Relaxed structures from a DFT study of interstitial H near the interface of HfO2/SiO2 on Si0.5Ge0.5(001) strained to Si

They can include metastable forms and reference structures, such as a clean host or a free molecule. Learned potentials proposed many of the starting structures, and made any amorphous part.

A periodic cell (Ge40H5Hf33O130Si82, charge +1), relaxed in HSE06:
290
Lattice="10.8885 0 0 0 10.8885 0 1.0953 -0.3708 38.3968" pbc="T T T"
O 2.862 2.74 0.044
O 8.329 8.126 0.095
Si 9.476 9.272 0.13
Si 4.04 3.861 0.153
Si 1.993 7.063 0.217
Si 4.053 9.451 0.221
Si 1.607 1.733 0.269
Si 7.228 6.967 0.343
Si 7.493 1.812 0.421
Si 9.122 3.618 0.443
Si 0.231 8.111 1.41
Si 2.844 0.094 1.495
Si 5.66 2.769 1.53
Ge 5.615 8.231 1.52
Si 8.492 0.049 1.556
Si 3.027 5.489 1.563
Ge 0.079 2.795 1.673
Si 8.316 5.411 1.685
Si 4.262 1.407 2.883
Si 9.805 6.788 2.897
Ge 1.544 9.517 2.878
Ge 7.029 9.61 2.922
Ge 1.557 4.2 2.972
Ge 4.324 6.844 3.007
Ge 9.755 1.32 3.105
Ge 6.934 4.092 3.071
Si 8.449 8.187 4.231
Si 5.603 0.067 4.299
Si 2.921 2.747 4.295
Si 2.925 8.212 4.337
Si 8.366 2.737 4.42
Si 0.173 5.489 4.403
Ge 0.264 10.842 4.448
Ge 5.62 5.492 4.49
Ge 7.173 6.838 5.726
Si 4.232 9.637 5.694
Ge 1.617 1.416 5.803
Ge 6.986 1.36 5.764
Ge 4.199 4.079 5.802
Si 9.727 4.096 5.794
Ge 1.568 6.851 5.757
Ge 9.685 9.502 5.789
Ge 5.91 8.493 6.96
Si 2.946 0.03 7.201
Si 8.37 0.031 7.181
Ge 5.617 2.728 7.189
Si 11.048 2.719 7.184
Si 2.839 5.438 7.177
Si 8.407 5.442 7.209
Ge 11.071 8.157 7.215
H 5.046 7.389 7.904
Ge 4.272 1.377 8.64
Si 9.704 1.367 8.583
Ge 1.522 4.076 8.603
Ge 6.992 4.106 8.603
Ge 1.562 9.555 8.601
Ge 9.699 6.806 8.654
Si 7.109 9.627 8.661
Si 4.042 6.577 8.815
Ge 5.684 0.019 10.039
Si 10.999 -0.025 9.975
Si 8.338 2.695 9.98
Si 2.941 2.788 10.014
Si 2.89 8.189 10.044
Si 8.353 8.199 10.035
Si 5.599 5.37 10.079
Ge 11.062 5.429 10.078
Ge 1.539 1.355 11.254
Ge 9.612 4.057 11.429
Ge 6.958 6.814 11.402
Ge 4.318 9.507 11.429
Ge 7.032 1.387 11.517
Si 4.279 4.062 11.51
Ge 1.556 6.836 11.474
Si 9.68 9.535 11.457
Si 2.93 0.078 12.655
Ge 11.037 2.625 12.721
Si 2.969 5.499 12.845
Si 8.291 5.464 12.826
Si 11.031 8.184 12.834
Si 8.331 -0.062 12.925
Si 5.616 2.715 12.921
Ge 5.665 8.161 12.939
Ge 1.541 4.063 14.029
Ge 1.619 9.6 14.043
Si 4.234 1.289 14.188
Si 9.674 6.811 14.182
Ge 9.735 1.272 14.27
Ge 6.958 4.12 14.324
Ge 4.198 6.866 14.397
Ge 7.03 9.514 14.495
Si 2.628 2.501 15.39
Si 10.886 5.213 15.358
Si 0.541 0.178 15.525
Si 8.691 2.968 15.505
Si 3.259 8.778 15.544
Si 5.049 10.418 15.537
Si 5.835 5.762 15.676
Si 8.252 7.822 15.79
O 1.551 1.394 15.912
O 9.804 4.098 15.934
O 7.04 6.779 16.077
H 0.747 5.863 16.45
O 3.077 3.296 16.725
O 8.15 2.207 16.832
H 5.295 0.005 16.926
O 11.212 10.254 16.923
O 2.494 8.671 17.008
O 5.12 5.406 17.081
O 8.948 8.055 17.255
Si 1.298 9.36 17.889
O 6.481 3.55 18.237
Si 7.864 2.718 18.345
Si 2.597 3.363 18.276
O 10.056 5.9 18.319
O 1.08 3.972 18.373
Si 5.316 4.638 18.483
Si 9.811 7.485 18.526
O 11.245 8.229 18.544
O 9.241 3.467 18.796
O 2.674 1.878 18.875
O 3.827 4.189 18.96
Si 10.52 4.48 18.973
O 1.984 10.248 19.043
O 7.467 1.495 19.288
O 5.943 5.568 19.641
Si 2.083 0.758 19.864
O 9.03 7.743 19.943
O 0.582 1.27 20.222
O 6.683 10.071 20.298
O 10.741 4.712 20.538
Si 7.548 0.54 20.579
O 9.145 0.262 20.754
O 2.958 0.601 21.198
Si 6.402 5.188 21.152
Si 10.401 1.032 21.385
O 7.844 4.531 21.404
Si 9.22 7.989 21.544
Hf 6.018 8.802 21.636
O 5.3 4.16 21.779
O 6.403 6.664 21.839
O 10.391 8.941 21.911
O 7.095 1.204 21.967
O 3.275 5.766 21.999
O 10.047 2.416 22.224
Hf 9.733 4.466 22.16
O 4.172 8.235 22.197
O 9.335 6.576 22.386
O 7.881 8.566 22.363
O 2.872 3.157 22.509
Si 3.908 4.377 22.534
O 1.58 7.707 22.476
O 11.044 0.276 22.664
Si 3.041 7.196 22.697
O 5.429 10.269 22.907
Hf 3.162 1.044 23.118
Hf 0.718 9.237 23.449
O 11.299 4.812 23.473
O 2.611 9.965 23.606
Hf 7.604 6.648 23.659
Hf 6.6 0.855 23.859
O 4.917 1.951 23.906
O 1.599 1.823 24.045
O 3.86 4.612 24.184
O 6.494 5.022 24.152
Hf 10.454 1.547 24.282
O 8.425 1.993 24.33
O 8.877 4.874 24.268
O 3.374 7.223 24.369
O 5.904 7.623 24.368
Hf 1.862 3.835 24.503
Hf 4.462 9.204 24.456
O 11.485 7.834 24.983
Hf 10.45 6.038 25.058
O 8.757 7.45 25.109
O 10.661 10.615 25.061
O 6.239 10.163 25.223
Hf 7.52 3.617 25.341
Hf 5.065 5.93 25.316
O 3.731 0.342 25.386
O 11.024 3.074 25.584
O 1.4 5.491 25.781
O 6.597 1.685 25.859
Hf 4.561 2.202 26.037
O 2.734 3.011 26.217
O 5.608 4.018 26.258
Hf 2.178 7.324 26.334
O 3.731 8.783 26.352
O 6.724 6.276 26.651
O 3.778 6.038 26.834
O 8.631 9.774 26.847
O 9.811 6.001 26.933
Hf 6.848 -0.24 27.083
Hf 8.325 7.589 27.108
Hf 10.55 10.433 27.113
O 1.478 0.78 27.182
O 8.01 3.76 27.236
O 1.303 9.126 27.196
Hf 3.041 10.479 27.233
O 9.953 1.462 27.366
Hf 0.959 2.717 27.483
O 4.713 0.903 27.672
O 6.534 8.822 27.886
Hf 6.535 4.925 28.221
O 9.999 7.939 28.345
O 1.961 6.904 28.39
O 7.285 1.144 28.509
O 10.41 3.918 28.528
O 2.266 3.79 28.644
Hf 8.896 2.503 28.701
O 4.932 3.681 28.791
Hf 3.401 5.475 28.812
O 8.049 6.179 28.871
Hf 9.981 5.863 29.067
O 5.242 6.399 29.17
O 2.794 9.72 29.193
O 10.646 10.333 29.195
Hf 0.857 8.516 29.297
Hf 5.621 1.887 29.523
O 0.95 1.872 29.685
O 7.321 3.47 29.734
Hf 5.801 8.334 29.713
O 5.428 10.481 29.966
O 3.76 1.509 30.227
O 11.087 6.944 30.439
Hf 2.386 2.973 30.522
O 9.291 1.874 30.593
O 2.923 5.112 30.699
O 7.41 8.219 30.702
Hf 3.634 10.367 30.839
Hf 10.919 0.49 30.904
O 9.568 4.648 31.083
O 4.442 8.482 31.217
O 0.935 9.362 31.206
O 5.884 2.495 31.57
Hf 7.956 3.241 31.717
O 1.976 0.85 31.928
O 1.097 3.691 31.983
Si 10.616 4.495 32.289
Si 7.746 8.415 32.266
O 3.541 3.393 32.385
O 7.111 4.922 32.422
O 9.203 7.855 32.533
Hf 11.191 7.865 32.454
O 9.911 0.099 32.602
O 2.431 7.217 32.583
O 7.495 9.958 32.648
Si 4.859 2.603 32.834
Hf 2.546 5.192 32.771
O 11.272 5.812 32.937
O 7.847 1.714 32.967
O 3.253 9.845 33.02
O 6.542 7.594 33.084
Si 8.443 0.252 33.246
O 4.28 1.13 33.22
Si 2.777 0.476 33.312
O 4.769 5.957 33.274
Hf 4.095 7.958 33.271
O 9.821 3.578 33.403
Si 6.415 5.946 33.42
O 5.455 3.317 34.176
O 11.228 8.705 34.26
O 1.955 0.779 34.633
O 2.469 5.213 34.739
O 7.224 5.852 34.838
O 8.297 0.07 34.873
Si 10.025 3.429 35.054
O 3.46 7.629 35.139
O 11.543 2.874 35.428
O 8.832 2.506 35.598
O 9.676 4.905 35.597
O 9.305 7.457 35.594
O 3.517 2.529 35.677
Si 5.139 2.792 35.695
Si 2.488 6.466 35.748
Si 10.8 8.133 35.69
O 6.231 1.575 35.84
Si 1.99 1.943 35.764
Si 8.53 6.052 35.787
Si 7.841 1.247 35.87
O 11.877 6.995 36.079
O 10.842 9.214 36.942
O 5.466 3.786 36.956
O 1.909 1.235 37.225
O 2.923 5.894 37.215
O 7.926 5.964 37.297
O 8.155 0.789 37.383
H 5.756 9.641 37.386
H 10.696 3.684 37.517
O 4.034 7.96 38.215

A periodic cell (Ge40H5Hf33O130Si82, charge +1), relaxed in HSE06:
290
Lattice="10.8885 0 0 0 10.8885 0 1.0953 -0.3708 38.3968" pbc="T T T"
O 2.861 2.74 0.044
O 8.327 8.131 0.093
Si 9.477 9.273 0.13
Si 4.04 3.859 0.155
Si 1.989 7.061 0.22
Si 4.051 9.449 0.218
Si 1.607 1.733 0.269
Si 7.227 6.97 0.341
Si 7.493 1.814 0.422
Si 9.122 3.619 0.442
Si 0.227 8.111 1.414
Si 2.847 0.095 1.492
Si 5.659 2.766 1.535
Ge 5.613 8.231 1.52
Si 8.493 0.051 1.555
Si 3.027 5.488 1.563
Ge 0.079 2.795 1.672
Si 8.316 5.414 1.681
Si 4.263 1.4 2.888
Si 9.797 6.789 2.903
Ge 1.549 9.517 2.874
Ge 7.029 9.61 2.92
Ge 1.557 4.199 2.971
Ge 4.322 6.843 3.008
Ge 9.755 1.322 3.105
Ge 6.934 4.098 3.066
Si 8.438 8.187 4.237
Si 5.604 0.058 4.305
Si 2.921 2.746 4.294
Si 2.928 8.215 4.338
Si 8.366 2.744 4.413
Si 0.172 5.489 4.401
Ge 0.27 10.842 4.442
Ge 5.624 5.494 4.489
Ge 7.146 6.861 5.745
Si 4.252 9.612 5.711
Ge 1.621 1.412 5.802
Ge 6.987 1.367 5.754
Ge 4.201 4.078 5.797
Si 9.724 4.1 5.792
Ge 1.565 6.855 5.753
Ge 9.69 9.505 5.78
Si 5.86 8.44 6.958
Si 2.953 0.023 7.2
Si 8.383 0.046 7.156
Ge 5.616 2.726 7.188
Si 11.049 2.721 7.181
Si 2.838 5.439 7.168
Si 8.4 5.45 7.205
Ge 11.067 8.158 7.214
H 5.036 7.412 7.875
Ge 4.263 1.383 8.64
Si 9.703 1.369 8.577
Ge 1.523 4.079 8.6
Ge 6.992 4.106 8.598
Ge 1.559 9.557 8.597
Ge 7.078 9.599 8.626
Ge 9.701 6.8 8.655
Si 4.033 6.574 8.813
Si 10.996 -0.025 9.97
Si 8.336 2.694 9.976
Si 2.935 2.792 10.013
Si 2.887 8.194 10.041
Si 8.36 8.18 10.044
Ge 5.661 0.031 10.051
Si 5.602 5.374 10.072
Ge 11.062 5.425 10.077
Ge 1.536 1.355 11.251
Ge 9.61 4.054 11.428
Ge 6.958 6.808 11.408
Ge 4.31 9.506 11.435
Ge 7.032 1.387 11.514
Si 4.277 4.066 11.504
Ge 1.556 6.833 11.47
Si 9.678 9.534 11.454
Si 2.921 0.077 12.658
Ge 11.035 2.624 12.72
Si 2.968 5.499 12.844
Si 8.289 5.457 12.83
Si 11.031 8.183 12.831
Si 8.33 -0.063 12.921
Si 5.615 2.717 12.917
Ge 5.664 8.16 12.939
Ge 1.54 4.062 14.026
Ge 1.613 9.598 14.046
Si 4.232 1.29 14.182
Si 9.673 6.809 14.178
Ge 9.733 1.271 14.269
Ge 6.954 4.116 14.329
Ge 4.197 6.866 14.398
Ge 7.029 9.514 14.493
Si 2.627 2.5 15.387
Si 10.884 5.211 15.356
Si 0.538 0.177 15.527
Si 8.689 2.965 15.505
Si 3.257 8.779 15.543
Si 5.047 10.42 15.533
Si 5.833 5.762 15.677
Si 8.252 7.822 15.788
O 1.55 1.393 15.909
O 9.802 4.096 15.931
O 7.04 6.778 16.075
H 0.746 5.861 16.448
O 3.077 3.295 16.723
O 8.154 2.202 16.834
H 5.294 0.008 16.922
O 11.211 10.256 16.927
O 2.494 8.673 17.008
O 5.118 5.41 17.082
O 8.95 8.054 17.252
Si 1.298 9.361 17.89
O 6.483 3.552 18.229
Si 7.865 2.718 18.345
Si 2.597 3.361 18.274
O 10.057 5.899 18.317
O 1.08 3.972 18.373
Si 5.317 4.637 18.482
Si 9.811 7.485 18.524
O 11.246 8.228 18.543
O 9.241 3.467 18.795
O 2.674 1.876 18.873
O 3.828 4.186 18.958
Si 10.521 4.48 18.973
O 1.984 10.247 19.046
O 7.463 1.499 19.291
O 5.944 5.565 19.641
Si 2.084 0.758 19.864
O 9.03 7.743 19.942
O 0.583 1.271 20.223
O 6.684 10.072 20.298
O 10.742 4.712 20.538
Si 7.548 0.542 20.58
O 9.146 0.264 20.752
O 2.96 0.603 21.198
Si 6.403 5.188 21.153
Si 10.401 1.033 21.385
O 7.845 4.53 21.405
Si 9.22 7.989 21.542
Hf 6.018 8.803 21.636
O 5.301 4.16 21.78
O 6.403 6.664 21.838
O 10.393 8.94 21.91
O 7.097 1.204 21.969
O 3.276 5.766 21.999
O 10.047 2.416 22.224
Hf 9.734 4.466 22.16
O 4.173 8.235 22.197
O 9.335 6.576 22.384
O 7.882 8.567 22.362
O 2.873 3.157 22.51
Si 3.908 4.377 22.535
O 1.581 7.708 22.476
O 11.042 0.276 22.664
Si 3.042 7.197 22.698
O 5.43 10.27 22.908
Hf 3.163 1.044 23.119
Hf 0.718 9.237 23.449
O 11.3 4.813 23.474
O 2.611 9.965 23.607
Hf 7.605 6.649 23.659
Hf 6.601 0.855 23.861
O 4.918 1.951 23.907
O 1.6 1.823 24.045
O 3.861 4.613 24.185
O 6.495 5.023 24.152
Hf 10.455 1.547 24.282
O 8.426 1.994 24.331
O 8.878 4.875 24.268
O 3.375 7.223 24.369
O 5.904 7.623 24.368
Hf 1.863 3.835 24.504
Hf 4.463 9.204 24.456
O 11.486 7.834 24.983
Hf 10.45 6.038 25.059
O 8.758 7.451 25.11
O 10.661 10.615 25.062
O 6.24 10.163 25.224
Hf 7.521 3.618 25.342
Hf 5.066 5.931 25.317
O 3.732 0.342 25.386
O 11.025 3.074 25.585
O 1.401 5.491 25.782
O 6.598 1.686 25.86
Hf 4.562 2.202 26.038
O 2.735 3.011 26.217
O 5.608 4.019 26.258
Hf 2.179 7.324 26.335
O 3.731 8.784 26.352
O 6.725 6.276 26.652
O 3.779 6.038 26.834
O 8.631 9.774 26.848
O 9.812 6.002 26.933
Hf 6.848 -0.24 27.085
Hf 8.326 7.589 27.109
Hf 10.55 10.433 27.114
O 1.479 0.78 27.183
O 8.01 3.76 27.237
O 1.304 9.126 27.197
Hf 3.041 10.479 27.234
O 9.954 1.463 27.367
Hf 0.96 2.718 27.484
O 4.714 0.903 27.672
O 6.534 8.823 27.887
Hf 6.536 4.925 28.221
O 10 7.939 28.346
O 1.963 6.905 28.391
O 7.286 1.144 28.51
O 10.411 3.918 28.529
O 2.267 3.79 28.644
Hf 8.897 2.503 28.703
O 4.934 3.681 28.791
Hf 3.402 5.476 28.813
O 8.05 6.179 28.871
Hf 9.982 5.863 29.069
O 5.243 6.399 29.171
O 2.795 9.72 29.194
O 10.647 10.333 29.196
Hf 0.858 8.517 29.298
Hf 5.622 1.887 29.525
O 0.95 1.872 29.686
O 7.323 3.47 29.735
Hf 5.802 8.335 29.715
O 5.429 10.481 29.968
O 3.76 1.51 30.228
O 11.089 6.944 30.44
Hf 2.387 2.973 30.523
O 9.292 1.875 30.594
O 2.924 5.112 30.7
O 7.411 8.22 30.703
Hf 3.635 10.367 30.84
Hf 10.92 0.49 30.905
O 9.57 4.649 31.083
O 4.442 8.482 31.218
O 0.936 9.363 31.207
O 5.885 2.496 31.571
Hf 7.957 3.241 31.719
O 1.977 0.85 31.929
O 1.098 3.691 31.984
Si 10.617 4.496 32.29
Si 7.747 8.415 32.267
O 3.542 3.393 32.386
O 7.112 4.923 32.422
O 9.204 7.855 32.534
Hf 11.192 7.865 32.456
O 9.912 0.1 32.604
O 2.432 7.218 32.584
O 7.496 9.958 32.65
Si 4.859 2.603 32.836
Hf 2.547 5.192 32.772
O 11.273 5.813 32.938
O 7.848 1.714 32.968
O 3.254 9.846 33.021
O 6.542 7.595 33.084
Si 8.444 0.253 33.248
O 4.281 1.13 33.221
Si 2.778 0.476 33.312
O 4.769 5.957 33.274
Hf 4.096 7.958 33.273
O 9.821 3.578 33.403
Si 6.416 5.946 33.42
O 5.456 3.318 34.177
O 11.229 8.707 34.261
O 1.956 0.78 34.634
O 2.47 5.212 34.74
O 7.225 5.852 34.838
O 8.299 0.07 34.874
Si 10.025 3.429 35.054
O 3.461 7.628 35.141
O 11.543 2.874 35.427
O 8.833 2.507 35.598
O 9.677 4.906 35.597
O 9.307 7.459 35.594
O 3.517 2.53 35.678
Si 5.14 2.792 35.697
Si 2.489 6.465 35.749
Si 10.801 8.134 35.69
O 6.231 1.575 35.839
Si 1.99 1.944 35.764
Si 8.531 6.053 35.786
Si 7.841 1.248 35.871
O 11.878 6.994 36.078
O 10.845 9.214 36.943
O 5.468 3.784 36.958
O 1.909 1.236 37.225
O 2.921 5.893 37.217
O 7.925 5.966 37.296
O 8.155 0.791 37.384
H 5.753 9.633 37.38
H 10.696 3.683 37.516
O 4.027 7.96 38.219

A periodic cell (Ge40H5Hf33O130Si82, net moment 1 μB), relaxed in HSE06:
290
Lattice="10.8885 0 0 0 10.8885 0 1.0953 -0.3708 38.3968" pbc="T T T"
O 2.837 2.754 0.011
O 8.298 8.131 0.059
Si 9.447 9.275 0.137
Si 4.018 3.871 0.157
Si 1.955 7.069 0.239
Si 4.018 9.452 0.226
Si 1.589 1.744 0.269
Si 7.192 6.98 0.337
Si 7.468 1.814 0.434
Si 9.097 3.618 0.444
Si 0.187 8.116 1.433
Si 2.821 0.106 1.494
Si 5.631 2.772 1.534
Ge 5.585 8.238 1.525
Si 8.465 0.048 1.566
Si 3.007 5.498 1.569
Ge 0.058 2.798 1.672
Si 8.279 5.419 1.666
Si 4.237 1.415 2.89
Si 9.726 6.8 2.909
Ge 1.525 9.527 2.877
Ge 6.997 9.616 2.936
Ge 1.53 4.21 2.97
Ge 4.303 6.848 3.021
Ge 9.738 1.321 3.109
Ge 6.917 4.097 3.066
Si 5.567 0.068 4.306
Si 2.901 2.761 4.297
Si 2.908 8.235 4.342
Si 8.368 8.179 4.282
Si 8.348 2.741 4.42
Si 11.003 5.496 4.372
Ge 0.248 -0.044 4.454
Ge 5.621 5.496 4.492
Ge 1.511 6.855 5.702
Si 4.262 9.601 5.723
Ge 1.607 1.423 5.803
Ge 6.963 1.365 5.759
Ge 4.179 4.102 5.796
Si 9.708 4.104 5.793
Ge 7.061 6.881 5.82
Ge 9.657 9.508 5.787
Si 2.822 5.51 7.122
Si 5.623 8.286 7.108
Si 2.947 0.024 7.183
Si 8.347 0.034 7.173
Ge 5.6 2.742 7.189
Si 11.055 2.743 7.19
Si 8.389 5.457 7.204
Ge 11.062 8.169 7.205
Si 4.03 7.093 8.296
Ge 4.267 1.371 8.635
Si 9.708 1.357 8.572
Ge 1.564 4.116 8.581
Ge 7.053 4.052 8.599
Ge 9.706 6.801 8.65
Ge 7.024 9.544 8.586
Ge 1.541 9.587 8.593
H 4.89 6.079 9.317
Ge 5.688 0.025 10.039
Si 10.99 -0.013 9.968
Si 8.377 2.668 9.986
Si 2.959 2.8 10
Si 2.908 8.227 9.966
Si 8.363 8.188 10.029
Ge 11.088 5.432 10.064
Si 5.834 5.191 10.256
Ge 1.564 1.351 11.24
Ge 9.646 4.054 11.422
Ge 1.622 6.837 11.419
Ge 4.321 9.502 11.406
Si 9.696 9.523 11.448
Ge 7.056 1.371 11.515
Si 4.314 4.008 11.541
Ge 7.051 6.802 11.46
Si 2.955 0.073 12.651
Ge 11.066 2.616 12.71
Si 3.006 5.491 12.822
Si 11.082 8.17 12.802
Si 8.353 -0.08 12.922
Si 5.647 2.677 12.946
Si 8.367 5.454 12.87
Ge 5.675 8.151 12.917
Ge 1.58 4.05 14.011
Ge 1.643 9.592 14.037
Si 4.268 1.256 14.206
Si 9.755 6.807 14.204
Ge 9.759 1.264 14.259
Ge 6.994 4.103 14.327
Ge 4.225 6.851 14.387
Ge 7.046 9.493 14.483
Si 2.656 2.484 15.379
Si 10.947 5.193 15.372
Si 0.564 0.172 15.514
Si 8.731 2.963 15.503
Si 3.277 8.755 15.539
Si 5.071 10.38 15.548
Si 5.872 5.752 15.661
Si 8.286 7.813 15.776
O 1.57 1.389 15.918
O 9.85 4.085 15.948
O 7.085 6.757 16.077
H 0.817 5.804 16.481
O 3.093 3.287 16.724
O 8.191 2.204 16.841
H 5.315 -0.042 16.943
O 11.232 10.253 16.924
O 2.506 8.653 17.011
O 5.152 5.404 17.075
O 8.962 8.056 17.26
Si 1.315 9.355 17.879
Si 7.891 2.716 18.343
Si 2.619 3.358 18.269
O 6.506 3.545 18.251
O 10.077 5.901 18.329
O 1.102 3.966 18.394
Si 5.338 4.635 18.471
Si 9.827 7.488 18.52
O 11.258 8.235 18.557
O 9.26 3.468 18.819
O 2.695 1.878 18.885
O 3.85 4.184 18.955
Si 10.541 4.481 18.974
O 2.001 10.241 19.043
O 7.493 1.494 19.292
O 5.954 5.565 19.641
Si 2.095 0.752 19.856
O 9.044 7.74 19.947
O 0.593 1.263 20.221
O 6.694 10.072 20.303
O 10.755 4.717 20.546
Si 7.561 0.541 20.58
O 9.155 0.255 20.772
O 2.963 0.598 21.202
Si 6.405 5.185 21.15
Si 10.416 1.03 21.385
O 7.847 4.532 21.42
Si 9.226 7.985 21.543
Hf 6.024 8.798 21.629
O 5.302 4.159 21.782
O 6.4 6.66 21.842
O 10.388 8.943 21.93
O 7.101 1.205 21.968
O 3.277 5.767 22.002
O 10.058 2.413 22.226
Hf 9.741 4.465 22.154
O 4.178 8.236 22.205
O 9.343 6.574 22.392
O 7.882 8.558 22.362
O 2.871 3.158 22.512
Si 3.909 4.377 22.534
O 1.584 7.709 22.479
O 11.064 0.279 22.666
Si 3.044 7.197 22.7
O 5.441 10.263 22.906
Hf 3.16 1.044 23.115
O 11.301 4.812 23.479
Hf 0.723 9.239 23.454
O 2.618 9.964 23.611
Hf 7.606 6.642 23.655
Hf 6.603 0.854 23.856
O 4.918 1.947 23.903
O 1.604 1.826 24.053
O 3.862 4.611 24.186
O 6.495 5.019 24.155
Hf 10.458 1.548 24.281
O 8.429 1.993 24.331
O 8.879 4.874 24.274
O 3.376 7.221 24.372
O 5.907 7.619 24.373
Hf 1.864 3.837 24.507
Hf 4.469 9.201 24.454
O 11.487 7.835 24.987
Hf 10.449 6.04 25.059
O 8.755 7.45 25.11
O 10.66 10.616 25.062
O 6.241 10.164 25.224
Hf 7.523 3.617 25.342
Hf 5.067 5.929 25.319
O 3.733 0.344 25.389
O 11.026 3.074 25.587
O 1.4 5.492 25.785
O 6.599 1.686 25.857
Hf 4.562 2.201 26.035
O 2.736 3.013 26.221
O 5.609 4.018 26.26
Hf 2.18 7.326 26.337
O 3.731 8.785 26.352
O 6.722 6.278 26.655
O 3.779 6.038 26.835
O 8.63 9.776 26.849
O 9.811 6.005 26.934
Hf 6.847 -0.236 27.085
Hf 8.325 7.59 27.109
Hf 10.549 10.434 27.116
O 1.478 0.78 27.18
O 8.01 3.764 27.237
O 1.304 9.129 27.197
Hf 3.041 10.481 27.234
O 9.951 1.463 27.368
Hf 0.959 2.718 27.488
O 4.715 0.905 27.671
O 6.527 8.829 27.886
Hf 6.535 4.927 28.223
O 9.999 7.943 28.345
O 1.967 6.91 28.393
O 7.284 1.148 28.51
O 10.409 3.921 28.527
O 2.264 3.794 28.645
Hf 8.896 2.506 28.704
O 4.931 3.689 28.792
Hf 3.402 5.476 28.818
O 8.049 6.183 28.871
Hf 9.98 5.865 29.073
O 5.242 6.404 29.172
O 2.793 9.728 29.196
O 10.645 10.336 29.195
Hf 0.855 8.519 29.301
Hf 5.619 1.891 29.527
O 0.945 1.875 29.68
O 7.321 3.474 29.733
Hf 5.792 8.341 29.714
O 5.428 10.493 29.971
O 3.754 1.518 30.22
O 11.089 6.945 30.436
Hf 2.379 2.979 30.526
O 9.292 1.881 30.592
O 2.919 5.114 30.7
O 7.404 8.226 30.696
Hf 3.633 10.377 30.844
Hf 10.915 0.493 30.906
O 9.566 4.658 31.075
O 4.435 8.491 31.215
O 0.925 9.366 31.208
O 5.876 2.506 31.567
Hf 7.952 3.249 31.722
O 1.969 0.856 31.921
O 1.087 3.695 31.983
Si 10.607 4.503 32.288
Si 7.739 8.416 32.261
O 3.531 3.395 32.384
O 7.096 4.931 32.404
O 9.196 7.853 32.52
Hf 11.185 7.872 32.466
O 9.902 0.105 32.599
O 2.422 7.222 32.581
O 7.491 9.959 32.644
Si 4.851 2.608 32.835
Hf 2.54 5.196 32.78
O 11.265 5.818 32.936
O 7.835 1.713 32.952
O 3.239 9.85 33.016
O 6.531 7.598 33.073
Si 8.434 0.256 33.248
O 4.274 1.128 33.2
Si 2.767 0.482 33.31
O 4.756 5.962 33.264
Hf 4.083 7.963 33.279
O 9.799 3.588 33.392
Si 6.404 5.949 33.411
O 5.447 3.321 34.172
O 11.207 8.722 34.258
O 1.941 0.788 34.624
O 2.466 5.221 34.739
O 7.213 5.853 34.823
O 8.282 0.077 34.869
Si 10.008 3.437 35.053
O 3.447 7.631 35.136
O 11.529 2.883 35.403
O 8.812 2.511 35.577
O 9.658 4.915 35.585
O 9.287 7.465 35.571
O 3.502 2.536 35.651
Si 5.126 2.8 35.699
Si 10.778 8.145 35.691
O 6.215 1.579 35.829
Si 1.975 1.952 35.76
Si 8.512 6.062 35.785
Si 2.472 6.471 35.758
Si 7.825 1.252 35.876
O 11.856 6.997 36.049
O 5.45 3.796 36.949
O 10.827 9.217 36.941
O 1.892 1.245 37.213
O 2.89 5.905 37.224
O 7.893 5.979 37.281
O 8.145 0.797 37.38
H 5.714 9.628 37.378
H 10.661 3.656 37.504
O 3.985 7.97 38.218
